Relaxed structures from a DFT study of Mg on Ni's site in Ni (Fm-3m)

They can include metastable forms and reference structures, such as a clean host or a free molecule. Learned potentials proposed many of the starting structures, and made any amorphous part.

A periodic cell (MgNi107, net moment 69 μB), relaxed in RPBE:
108
Lattice="0 -10.6589 0 -10.6589 0 0 0 0 -10.6589" pbc="T T T"
Ni -5.329 -8.882 -10.658
Ni 0 -3.553 -10.658
Ni -5.329 -10.658 -8.882
Ni -7.121 -8.882 -8.882
Ni -3.538 -8.882 -8.882
Mg 0 -8.882 -8.882
Ni -8.845 -7.069 -8.882
Ni -5.329 -7.107 -8.882
Ni -1.814 -7.069 -8.882
Ni -7.088 -5.311 -8.882
Ni -3.571 -5.311 -8.882
Ni 0 -5.345 -8.882
Ni -8.884 -3.553 -8.882
Ni -5.329 -3.553 -8.882
Ni -1.775 -3.553 -8.882
Ni -7.088 -1.795 -8.882
Ni -3.571 -1.795 -8.882
Ni 0 -1.761 -8.882
Ni -8.845 -0.037 -8.882
Ni -1.814 -0.037 -8.882
Ni -8.845 -8.882 -7.069
Ni -5.329 -8.882 -7.107
Ni -1.814 -8.882 -7.069
Ni -7.1 -7.102 -7.102
Ni -3.559 -7.102 -7.102
Ni 0 -7.069 -7.069
Ni -8.878 -5.323 -7.102
Ni -5.329 -5.328 -7.101
Ni -1.781 -5.323 -7.102
Ni -7.104 -3.553 -7.101
Ni -3.555 -3.553 -7.101
Ni 0 -3.553 -7.107
Ni -8.878 -1.783 -7.102
Ni -5.329 -1.778 -7.101
Ni -1.781 -1.783 -7.102
Ni -7.1 -0.004 -7.102
Ni -3.559 -0.004 -7.102
Ni 0 -0.037 -7.069
Ni -7.088 -8.882 -5.311
Ni -3.571 -8.882 -5.311
Ni 0 -8.882 -5.345
Ni -8.878 -7.102 -5.323
Ni -5.329 -7.101 -5.328
Ni -1.781 -7.102 -5.323
Ni -7.105 -5.328 -5.328
Ni -3.554 -5.328 -5.328
Ni 0 -5.311 -5.311
Ni -8.877 -3.553 -5.328
Ni -5.329 -3.553 -5.327
Ni -1.782 -3.553 -5.328
Ni -7.105 -1.778 -5.328
Ni -3.554 -1.778 -5.328
Ni 0 -1.795 -5.311
Ni -8.878 -0.004 -5.323
Ni -5.329 -0.005 -5.328
Ni -1.781 -0.004 -5.323
Ni 0 -10.658 -3.553
Ni -8.884 -8.882 -3.553
Ni -5.329 -8.882 -3.553
Ni -1.775 -8.882 -3.553
Ni -7.104 -7.101 -3.553
Ni -3.555 -7.101 -3.553
Ni 0 -7.107 -3.553
Ni -8.877 -5.328 -3.553
Ni -5.329 -5.327 -3.553
Ni -1.782 -5.328 -3.553
Ni -7.104 -3.553 -3.553
Ni -3.555 -3.553 -3.553
Ni 0 -3.553 -3.553
Ni -8.877 -1.778 -3.553
Ni -5.329 -1.779 -3.553
Ni -1.782 -1.778 -3.553
Ni -7.104 -0.005 -3.553
Ni -3.555 -0.005 -3.553
Ni -7.088 -8.882 -1.795
Ni -3.571 -8.882 -1.795
Ni 0 -8.882 -1.761
Ni -8.878 -7.102 -1.783
Ni -5.329 -7.101 -1.778
Ni -1.781 -7.102 -1.783
Ni -7.105 -5.328 -1.778
Ni -3.554 -5.328 -1.778
Ni 0 -5.311 -1.795
Ni -8.877 -3.553 -1.778
Ni -5.329 -3.553 -1.779
Ni -1.782 -3.553 -1.778
Ni -7.105 -1.778 -1.778
Ni -3.554 -1.778 -1.778
Ni 0 -1.795 -1.795
Ni -8.878 -0.004 -1.783
Ni -5.329 -0.005 -1.778
Ni -1.781 -0.004 -1.783
Ni -8.845 -8.882 -0.037
Ni -1.814 -8.882 -0.037
Ni -7.1 -7.102 -0.004
Ni -3.559 -7.102 -0.004
Ni 0 -7.069 -0.037
Ni -8.878 -5.323 -0.004
Ni -5.329 -5.328 -0.005
Ni -1.781 -5.323 -0.004
Ni -7.104 -3.553 -0.005
Ni -3.555 -3.553 -0.005
Ni -8.878 -1.783 -0.004
Ni -5.329 -1.778 -0.005
Ni -1.781 -1.783 -0.004
Ni -7.1 -0.004 -0.004
Ni -3.559 -0.004 -0.004
Ni 0 -0.037 -0.037

A periodic cell (MgNi107, net moment 65.5 μB), relaxed in PBEsol:
108
Lattice="0 -10.388 0 -10.388 0 0 0 0 -10.388" pbc="T T T"
Ni -6.938 -8.657 -8.657
Ni -3.45 -8.657 -8.657
Mg 0 -8.657 -8.657
Ni -8.622 -6.89 -8.657
Ni -5.194 -6.926 -8.657
Ni -1.766 -6.89 -8.657
Ni -6.909 -5.177 -8.657
Ni -3.479 -5.177 -8.657
Ni 0 -5.207 -8.657
Ni -8.658 -3.463 -8.657
Ni -5.194 -3.463 -8.657
Ni -1.73 -3.463 -8.657
Ni -6.909 -1.748 -8.657
Ni -3.479 -1.748 -8.657
Ni 0 -1.719 -8.657
Ni -8.622 -0.035 -8.657
Ni -5.194 0.001 -8.657
Ni -1.766 -0.035 -8.657
Ni -8.622 -8.657 -6.89
Ni -5.194 -8.657 -6.926
Ni -1.766 -8.657 -6.89
Ni -6.92 -6.922 -6.922
Ni -3.468 -6.922 -6.922
Ni 0 -6.89 -6.89
Ni -8.653 -5.188 -6.922
Ni -5.194 -5.193 -6.921
Ni -1.735 -5.188 -6.922
Ni -6.924 -3.463 -6.921
Ni -3.464 -3.463 -6.921
Ni 0 -3.463 -6.926
Ni -8.653 -1.737 -6.922
Ni -5.194 -1.733 -6.921
Ni -1.735 -1.737 -6.922
Ni -6.92 -0.004 -6.922
Ni -3.468 -0.004 -6.922
Ni 0 -0.035 -6.89
Ni -6.909 -8.657 -5.177
Ni -3.479 -8.657 -5.177
Ni 0 -8.657 -5.207
Ni -8.653 -6.922 -5.188
Ni -5.194 -6.921 -5.193
Ni -1.735 -6.922 -5.188
Ni -6.924 -5.193 -5.193
Ni -3.464 -5.193 -5.193
Ni 0 -5.177 -5.177
Ni -8.652 -3.463 -5.193
Ni -5.194 -3.463 -5.192
Ni -1.736 -3.463 -5.193
Ni -6.924 -1.733 -5.193
Ni -3.464 -1.733 -5.193
Ni 0 -1.748 -5.177
Ni -8.653 -0.004 -5.188
Ni -5.194 -0.005 -5.193
Ni -1.735 -0.004 -5.188
Ni -8.658 -8.657 -3.463
Ni -5.194 -8.657 -3.463
Ni -1.73 -8.657 -3.463
Ni -6.924 -6.921 -3.463
Ni -3.464 -6.921 -3.463
Ni 0 -6.926 -3.463
Ni -8.652 -5.193 -3.463
Ni -5.194 -5.192 -3.463
Ni -1.736 -5.193 -3.463
Ni -6.923 -3.463 -3.463
Ni -3.465 -3.463 -3.463
Ni 0 -3.463 -3.463
Ni -8.652 -1.733 -3.463
Ni -5.194 -1.733 -3.463
Ni -1.736 -1.733 -3.463
Ni -6.924 -0.005 -3.463
Ni -3.464 -0.005 -3.463
Ni 0 0.001 -3.463
Ni -6.909 -8.657 -1.748
Ni -3.479 -8.657 -1.748
Ni 0 -8.657 -1.719
Ni -8.653 -6.922 -1.737
Ni -5.194 -6.921 -1.733
Ni -1.735 -6.922 -1.737
Ni -6.924 -5.193 -1.733
Ni -3.464 -5.193 -1.733
Ni 0 -5.177 -1.748
Ni -8.652 -3.463 -1.733
Ni -5.194 -3.463 -1.733
Ni -1.736 -3.463 -1.733
Ni -6.924 -1.733 -1.733
Ni -3.464 -1.733 -1.733
Ni 0 -1.748 -1.748
Ni -8.653 -0.004 -1.737
Ni -5.194 -0.005 -1.733
Ni -1.735 -0.004 -1.737
Ni -8.622 -8.657 -0.035
Ni -5.194 -8.657 0.001
Ni -1.766 -8.657 -0.035
Ni -6.92 -6.922 -0.004
Ni -3.468 -6.922 -0.004
Ni 0 -6.89 -0.035
Ni -8.653 -5.188 -0.004
Ni -5.194 -5.193 -0.005
Ni -1.735 -5.188 -0.004
Ni -6.924 -3.463 -0.005
Ni -3.464 -3.463 -0.005
Ni 0 -3.463 0.001
Ni -8.653 -1.737 -0.004
Ni -5.194 -1.733 -0.005
Ni -1.735 -1.737 -0.004
Ni -6.92 -0.004 -0.004
Ni -3.468 -0.004 -0.004
Ni 0 -0.035 -0.035
